Relaxed crystal structures

Be2NF (R-3m), relaxed in r2SCAN:
{"group": "R-3m", "cell": {"a": 2.741, "c": 13.773}, "sites": [["Be", "6c", 0, 0, 0.1123], ["N", "3b", 0, 0, 0.5], ["F", "3a", 0, 0, 0]]}

Be2PF (R-3m), relaxed in r2SCAN:
{"group": "R-3m", "cell": {"a": 3.497, "c": 14.681}, "sites": [["Be", "6c", 0, 0, 0.1046], ["P", "3b", 0, 0, 0.5], ["F", "3a", 0, 0, 0]]}

Ca2NF (Fd-3m), relaxed in r2SCAN:
{"group": "Fd-3m", "origin": 2, "cell": {"a": 9.929}, "sites": [["Ca", "32e", 0.2604, 0.2604, 0.2604], ["N", "16d", 0.5, 0.5, 0.5], ["F", "16c", 0, 0, 0]]}

Be2NF (I-42d), relaxed in r2SCAN:
{"group": "I-42d", "cell": {"a": 3.972, "c": 8.077}, "sites": [["Be", "8d", 0.188, 0.25, 0.125], ["N", "4a", 0, 0, 0], ["F", "4b", 0, 0, 0.5]]}

Be2NCl (I-42d), relaxed in r2SCAN:
{"group": "I-42d", "cell": {"a": 4.561, "c": 8.352}, "sites": [["Be", "8d", 0.128, 0.25, 0.125], ["N", "4a", 0, 0, 0], ["Cl", "4b", 0, 0, 0.5]]}
